Relaxed surfaces of BiBa3C4O12Cs4SeF3 (Pmm2)

Miller indices refer to the conventional cell with roughly a = 5.5 Å, b = 5.4 Å, c = 19.1 Å. A slab's termination, or an adsorbate's site, needn't be the most stable one. Unless it was free, the lattice is the bulk crystal's, which may come from another functional.

A (010) slab (6 Ba, 2 Bi, 8 C, 8 Cs, 6 F, 24 O and 2 Se atoms), relaxed in r2SCAN+rVV10 with the first 28 atoms held:
56
Lattice="5.4458 0 0 0 18.9344 0 0 0 24.3993" pbc="T T F"
O 1.113 2.35 10.863
O 4.333 2.35 10.863
C 0 2.998 10.863
O 0 4.292 10.863
Ba 2.723 4.662 10.863
O 1.604 7.183 10.863
O 3.842 7.183 10.863
C 2.723 7.826 10.863
O 2.723 9.119 10.863
Ba 0 9.439 10.863
O 1.121 11.979 10.863
O 4.325 11.979 10.863
C 0 12.615 10.863
O 0 13.91 10.863
Ba 2.723 14.268 10.863
O 1.601 16.843 10.863
O 3.845 16.843 10.863
C 2.723 17.492 10.863
O 2.723 18.773 10.863
Bi 0 18.886 10.863
Cs 2.723 1.789 13.536
F 2.723 4.87 13.536
Cs 0 6.294 13.536
F 0 9.451 13.536
Cs 2.723 11.012 13.536
F 2.723 14.058 13.536
Cs 0 15.414 13.536
Se 0 18.694 13.536
Cs 2.723 1.938 8.22
Cs 0 15.397 8.208
Se 0 18.82 8.223
Cs 0 6.348 8.336
F 2.723 4.994 8.394
F 0 9.454 8.367
Cs 2.723 10.987 8.36
F 2.723 13.968 8.389
O 0 4.134 15.849
O 2.723 9.023 15.901
C 0 2.853 16.004
Ba 2.723 4.57 16.042
C 2.723 7.735 16.005
Ba 0 9.385 16.036
O 1.119 11.938 16.024
O 4.327 11.938 16.024
O 1.109 2.204 16.085
O 4.336 2.204 16.085
O 1.604 7.094 16.061
O 3.841 7.094 16.061
C 0 12.576 16.076
Ba 2.723 14.199 16.089
O 1.601 16.784 16.072
O 3.845 16.784 16.072
C 2.723 17.433 16.077
O 2.723 18.71 16.103
Bi 0 18.801 16.138
O 0 13.866 16.18

A (001) slab (3 Ba, 1 Bi, 4 C, 4 Cs, 3 F, 12 O and 1 Se atoms), relaxed in r2SCAN+rVV10 with the first 14 atoms held:
28
Lattice="5.3462 0 0 0 5.4458 0 0 0 33.4772" pbc="T T F"
Cs 2.673 0 12.695
O 0 1.604 13.584
O 0 3.842 13.584
C 0 2.723 14.227
O 0 2.723 15.52
Ba 0 0 15.84
F 2.673 0 15.852
Cs 2.673 2.723 17.413
O 0 1.121 18.38
O 0 4.325 18.38
C 0 0 19.016
O 0 0 20.311
F 2.673 2.723 20.459
Ba 0 2.723 20.669
Cs 2.673 2.723 8.145
O 0 1.127 8.774
O 0 4.318 8.774
C 0 0 9.394
O 0 0 10.705
Ba 0 2.723 11.045
F 2.673 2.723 11.065
Cs 2.673 0 21.929
O 0 1.6 23.238
O 0 3.846 23.238
C 0 2.723 23.918
Bi 0 0 25.106
O 0 2.723 25.17
Se 2.673 0 25.311

A (102) slab (9 Ba, 3 Bi, 12 C, 12 Cs, 9 F, 36 O and 3 Se atoms), relaxed in r2SCAN+rVV10 with the first 28 atoms held:
84
Lattice="5.3462 0 0 0 21.8435 0 0 0 29.1931" pbc="T T F"
Se 2.673 2.924 12.911
Bi 0 2.757 13.006
F 2.673 8.3 12.959
Ba 0 13.661 13.016
F 2.673 13.651 13.022
Ba 0 19.16 12.995
Ba 0 8.118 13.064
F 2.673 18.979 13.099
O 0 0.124 13.238
O 0 10.901 13.311
O 0 16.417 13.281
O 0 5.326 13.375
C 0 0.116 14.525
C 0 10.908 14.6
C 0 16.417 14.572
C 0 5.323 14.672
O 0 1.233 15.166
O 0 9.786 15.246
O 0 15.296 15.217
O 0 17.533 15.221
O 0 20.838 15.171
O 0 4.213 15.31
O 0 6.446 15.32
O 0 12.019 15.254
Cs 2.673 8.483 15.995
Cs 2.673 13.656 16.161
Cs 2.673 19.103 16.169
Cs 2.673 2.522 16.283
Se 2.673 0.074 8.208
Ba 0 16.456 8.345
Ba 0 5.36 8.386
F 2.673 5.47 8.389
Ba 0 10.923 8.381
Bi 0 0.067 8.543
O 0 8.164 8.55
F 2.673 10.92 8.488
O 0 13.694 8.533
F 2.673 16.404 8.508
O 0 19.228 8.475
O 0 2.658 8.648
C 0 19.239 9.74
C 0 8.165 9.829
C 0 13.695 9.813
C 0 2.613 9.921
O 0 18.152 10.443
O 0 20.387 10.379
O 0 1.455 10.518
O 0 7.043 10.484
O 0 9.276 10.498
O 0 12.576 10.472
O 0 14.812 10.473
O 0 3.691 10.633
Cs 2.673 5.798 11.284
Cs 2.673 10.935 11.442
Cs 2.673 16.378 11.435
Cs 2.673 21.638 11.587
Ba 0 0.056 17.731
Se 2.673 5.567 17.723
Bi 0 5.503 17.784
Ba 0 10.9 17.77
F 2.673 11.006 17.793
Ba 0 16.393 17.757
F 2.673 16.38 17.77
F 2.673 21.703 17.834
O 0 2.852 18.026
O 0 8.084 17.979
O 0 13.634 18.102
O 0 19.153 18.07
C 0 2.871 19.325
C 0 8.061 19.282
C 0 13.635 19.413
C 0 19.163 19.38
O 0 4.017 19.919
O 0 6.911 19.868
O 0 9.166 19.941
O 0 1.758 19.976
O 0 12.506 20.035
O 0 14.763 20.032
O 0 18.039 20.008
O 0 20.296 19.993
Cs 2.673 0.053 20.664
Cs 2.673 10.828 20.65
Cs 2.673 16.396 20.66
Cs 2.673 5.386 20.984

A (011) slab (9 Ba, 3 Bi, 12 C, 12 Cs, 9 F, 36 O and 3 Se atoms), relaxed in r2SCAN+rVV10 with the first 39 atoms held:
84
Lattice="5.4458 0 0 0 19.6747 0 0 0 31.8063" pbc="T T F"
Cs 0 6.784 12.477
O 1.601 17.662 12.771
O 3.845 17.662 12.771
C 2.723 18.287 12.948
F 0 9.822 13.335
O 2.723 19.52 13.296
Bi 0 19.628 13.326
Cs 2.723 11.324 13.759
O 1.113 2.262 13.978
O 4.333 2.262 13.978
C 0 2.885 14.154
O 0 4.131 14.506
Ba 2.723 4.487 14.606
F 2.723 14.256 14.587
Cs 0 15.56 14.955
O 1.604 6.912 15.291
O 3.842 6.912 15.291
C 2.723 7.532 15.466
O 2.723 8.776 15.817
Se 0 18.717 15.847
Ba 0 9.084 15.904
Cs 2.723 0.995 16.398
O 1.121 11.528 16.594
O 4.325 11.528 16.594
C 0 12.141 16.767
O 0 13.387 17.119
F 2.723 3.961 17.235
Ba 2.723 13.731 17.216
Cs 0 5.331 17.622
O 1.601 16.209 17.916
O 3.845 16.209 17.916
C 2.723 16.834 18.093
O 2.723 18.067 18.441
F 0 8.369 18.48
Bi 0 18.176 18.471
Cs 2.723 9.871 18.904
O 1.113 0.809 19.123
O 4.333 0.809 19.123
C 0 1.433 19.299
F 0 12.015 8.727
Cs 2.723 12.834 8.824
O 1.12 3.948 9.196
O 4.326 3.948 9.196
C 0 4.535 9.346
Ba 2.723 6.056 9.624
F 2.723 15.666 9.64
O 0 5.807 9.676
Cs 0 16.856 9.664
O 1.61 8.402 10.537
O 3.836 8.402 10.537
C 2.723 9.037 10.644
Se 0 0.452 10.842
O 2.723 10.318 10.844
Ba 0 10.579 10.768
Cs 2.723 2.468 11.133
O 1.119 12.974 11.789
O 4.327 12.974 11.789
C 0 13.597 11.867
O 0 14.891 12.038
Ba 2.723 15.18 12.075
F 2.723 5.37 12.228
O 0 2.681 19.638
Ba 2.723 3.071 19.602
F 2.723 13.096 19.823
Cs 0 14.508 19.998
O 1.601 5.42 20.65
O 3.845 5.42 20.65
C 2.723 6.06 20.704
O 2.723 7.346 20.804
Ba 0 7.701 20.859
Cs 2.723 19.165 21.39
O 1.116 10.115 21.561
O 4.329 10.115 21.561
C 0 10.758 21.638
O 0 12.037 21.801
F 2.723 2.376 22.064
Ba 2.723 12.213 22.152
Se 0 17.174 22.396
Cs 0 3.45 22.482
O 1.612 14.233 23.75
O 3.834 14.233 23.75
C 2.723 14.812 24.101
Bi 0 15.802 24.495
O 2.723 15.897 24.748
